Relaxed surfaces of Ir3TeGe2 (Pnma)

Miller indices refer to the conventional cell with roughly a = 5.6 Å, b = 11.4 Å, c = 6.3 Å. A slab's termination, or an adsorbate's site, needn't be the most stable one. Unless it was free, the lattice is the bulk crystal's, which may come from another functional.

A (010) slab (8 Ge, 12 Ir and 4 Te atoms), relaxed in r2SCAN+rVV10 with the first 8 atoms held:
24
Lattice="5.6166 0 0 0 6.2749 0 0 0 23.8091" pbc="T T F"
Te 1.737 0.56 10.933
Te 4.545 2.578 10.933
Ir 2.796 4.468 10.933
Ir 5.604 4.945 10.933
Ir 5.535 1.201 12.905
Ir 2.727 1.937 12.905
Ge 1.109 3.757 12.876
Ge 3.917 5.656 12.876
Ge 1.724 0.35 7.271
Ge 4.532 2.787 7.271
Ir 2.729 4.469 7.362
Ir 5.537 4.943 7.362
Ir 5.579 1.268 8.864
Ir 2.771 1.87 8.864
Ge 1.124 3.711 9.021
Ge 3.933 5.702 9.021
Ge 1.731 0.451 14.6
Ge 4.539 2.686 14.6
Ir 2.788 4.447 14.711
Ir 5.597 4.966 14.711
Ir 0.067 1.313 16.191
Ir 2.875 1.824 16.191
Te 1.084 3.581 16.807
Te 3.892 5.832 16.807

A (011) slab (16 Ge, 24 Ir and 8 Te atoms), relaxed in r2SCAN+rVV10 with the first 16 atoms held:
48
Lattice="5.6166 0 0 0 13.0414 0 0 0 24.0692" pbc="T T F"
Ir 5.535 4.812 10.763
Ir 2.89 11.333 10.763
Ge 3.917 0.504 11.052
Ge 4.508 7.025 11.052
Te 1.737 2.775 11.15
Te 1.072 9.296 11.15
Ir 2.727 5.166 11.408
Ir 0.082 11.687 11.408
Ir 5.535 1.355 12.661
Ir 2.89 7.875 12.661
Te 4.545 3.746 12.919
Te 3.88 10.266 12.919
Ge 1.109 6.017 13.018
Ge 1.7 12.537 13.018
Ir 2.727 1.709 13.306
Ir 0.082 8.229 13.306
Te 4.394 0.664 7.126
Te 4.031 7.185 7.126
Ir 2.751 4.97 7.566
Ir 0.057 11.49 7.566
Ge 1.164 3.103 7.668
Ge 1.644 9.623 7.668
Ir 5.609 5.22 7.903
Ir 2.816 11.74 7.903
Ir 2.781 1.59 9.043
Ir 0.027 8.111 9.043
Ge 4.009 3.815 9.163
Ge 4.416 10.336 9.163
Ir 5.569 1.814 9.41
Ge 1.714 6.137 9.379
Ir 2.855 8.335 9.41
Ge 1.094 12.657 9.379
Ge 4.523 0.384 14.69
Ir 2.761 4.706 14.659
Ge 3.902 6.905 14.69
Ir 0.047 11.227 14.659
Ge 1.2 2.705 14.906
Ge 1.608 9.226 14.906
Ir 5.589 4.931 15.026
Ir 2.836 11.452 15.026
Ir 2.801 1.301 16.166
Ir 0.007 7.822 16.166
Ge 3.973 3.418 16.402
Ge 4.452 9.939 16.402
Ir 5.559 1.551 16.503
Ir 2.865 8.072 16.503
Te 1.586 5.856 16.944
Te 1.222 12.377 16.944

A (031) slab (32 Ge, 48 Ir and 16 Te atoms), relaxed in r2SCAN+rVV10:
96
Lattice="5.6166 0 0 0 22.0243 0 0 0 26.4282" pbc="T T F"
Te 4.566 9.467 7.147
Te 3.859 20.48 7.147
Ge 4.481 2.09 7.44
Ge 3.944 13.102 7.44
Ge 3.844 5.914 7.548
Ge 4.581 16.927 7.548
Ir 2.783 3.788 8.233
Ir 0.025 14.8 8.233
Ir 5.553 4.281 8.407
Ir 2.819 10.999 8.419
Ir 2.872 15.293 8.407
Ir 5.606 22.011 8.419
Ir 0.042 7.383 8.45
Ir 2.848 7.936 8.542
Ir 2.766 18.395 8.45
Ir 5.577 18.948 8.542
Ir 2.868 0.482 8.569
Ir 5.557 11.494 8.569
Ge 1.716 5.834 9.326
Ge 1.092 16.846 9.326
Te 1.075 2.127 9.369
Ge 1.08 9.451 9.408
Te 1.733 13.139 9.369
Ge 1.728 20.464 9.408
Ge 4.426 0.238 10.53
Te 3.936 3.905 10.499
Ge 4.409 7.602 10.477
Ge 3.999 11.25 10.53
Te 4.489 14.917 10.499
Ge 4.016 18.614 10.477
Ir 2.855 9.276 11.368
Ir 5.57 20.288 11.368
Ir 2.849 1.781 11.547
Ir 5.609 5.591 11.499
Ir 5.576 12.793 11.547
Ir 2.816 16.603 11.499
Ir 2.794 5.928 11.649
Ir 0.015 16.94 11.649
Ir 0.079 9.79 11.71
Ir 2.729 20.802 11.71
Ir 0.064 2.357 11.816
Ir 2.745 13.369 11.816
Ge 1.086 0.305 12.687
Ge 1.691 3.929 12.708
Te 1.099 7.603 12.677
Ge 1.723 11.317 12.687
Ge 1.118 14.942 12.708
Te 1.709 18.615 12.677
Ge 3.926 2.005 13.72
Ge 4.531 5.63 13.741
Ge 4.499 13.017 13.72
Ge 3.894 16.642 13.741
Te 3.907 9.343 13.751
Te 4.518 20.356 13.751
Ir 5.553 3.577 14.612
Ir 2.872 14.589 14.612
Ir 2.888 7.157 14.718
Ir 5.537 18.169 14.718
Ir 2.823 0.007 14.779
Ir 5.602 11.019 14.779
Ir 0.007 0.344 14.929
Ir 2.768 4.153 14.882
Ir 2.801 11.356 14.929
Ir 0.04 15.166 14.882
Ir 0.046 7.671 15.06
Ir 2.762 18.683 15.06
Te 1.681 2.03 15.929
Ge 1.191 5.697 15.898
Te 1.127 13.042 15.929
Ge 1.617 16.709 15.898
Ge 1.601 9.345 15.951
Ge 1.207 20.357 15.951
Ge 3.888 7.495 17.02
Ge 4.537 18.507 17.02
Ge 3.9 0.1 17.102
Te 4.541 3.807 17.059
Ge 4.525 11.113 17.102
Te 3.883 14.82 17.059
Ir 2.749 5.452 17.859
Ir 0.04 9.011 17.886
Ir 0.059 16.464 17.859
Ir 2.769 20.023 17.886
Ir 0.063 1.653 18.021
Ir 0.011 5.947 18.009
Ir 2.851 9.564 17.978
Ir 2.745 12.665 18.021
Ir 2.797 16.96 18.009
Ir 5.574 20.576 17.978
Ir 2.833 2.147 18.195
Ir 5.592 13.159 18.195
Ge 1.773 0.02 18.88
Ge 1.035 11.032 18.88
Ge 1.136 3.844 18.988
Ge 1.672 14.856 18.988
Te 1.758 7.479 19.281
Te 1.05 18.491 19.281

A (021) slab (24 Ge, 36 Ir and 12 Te atoms), relaxed in r2SCAN+rVV10:
72
Lattice="5.6166 0 0 0 16.9764 0 0 0 27.7512" pbc="T T F"
Te 4.496 16.006 6.991
Ge 3.91 2.616 8.008
Ir 0.031 13.966 8.12
Ir 2.81 14.387 8.299
Ir 2.807 0.348 8.587
Ge 1.698 12.277 8.747
Ir 5.533 0.818 8.761
Ge 4.573 6.284 8.866
Ir 0.028 4.076 9.147
Te 3.919 9.782 9.084
Ir 2.872 4.523 9.401
Ge 1.057 15.703 9.417
Te 1.727 2.226 9.945
Ir 2.768 7.566 10.043
Ge 4.308 13.429 9.965
Ir 5.585 8.083 10.234
Ir 0.037 11.287 10.463
Ge 1.097 5.866 10.591
Ge 4.077 0.091 10.663
Ir 2.859 11.525 10.869
Ir 2.893 15.009 11.207
Te 4.486 3.75 11.393
Ge 1.69 9.399 11.385
Ir 0.121 15.455 11.706
Ir 5.547 1.457 12.021
Ge 4.016 7.425 12.075
Te 1.111 13.042 12.091
Ir 2.709 1.996 12.398
Ir 2.805 5.249 12.66
Ge 4.513 10.994 12.77
Ir 0.004 5.552 12.881
Ge 1.738 16.793 12.892
Ir 5.581 8.874 13.282
Te 3.897 14.606 13.546
Ge 1.137 3.402 13.573
Ir 2.756 9.344 13.653
Ir 2.86 12.271 14.098
Ge 4.48 1.237 14.178
Te 1.72 7.009 14.205
Ir 0.036 12.741 14.469
Ge 3.879 4.823 14.859
Ir 5.612 16.063 14.871
Ge 1.103 10.621 14.981
Ir 2.812 16.366 15.091
Ir 2.907 2.642 15.353
Ir 0.069 3.182 15.73
Te 4.505 8.573 15.66
Ge 1.601 14.191 15.676
Ir 5.495 6.16 16.045
Te 1.131 0.889 16.358
Ge 3.926 12.216 16.366
Ir 2.723 6.606 16.545
Ir 2.757 10.09 16.882
Ge 1.54 4.547 17.088
Ge 4.52 15.749 17.16
Ir 5.58 10.328 17.288
Ir 0.032 13.532 17.517
Ir 2.849 14.05 17.709
Te 3.89 2.413 17.806
Ge 1.308 8.186 17.786
Ge 4.56 5.912 18.334
Ir 2.745 0.115 18.35
Ir 5.589 0.563 18.605
Te 1.698 11.834 18.667
Ge 1.043 15.331 18.886
Ir 0.084 3.821 18.99
Ge 3.918 9.338 19.004
Ir 2.81 4.29 19.164
Ir 2.807 7.229 19.452
Ir 5.586 7.649 19.631
Ge 1.707 2.023 19.743
Te 1.121 5.609 20.76
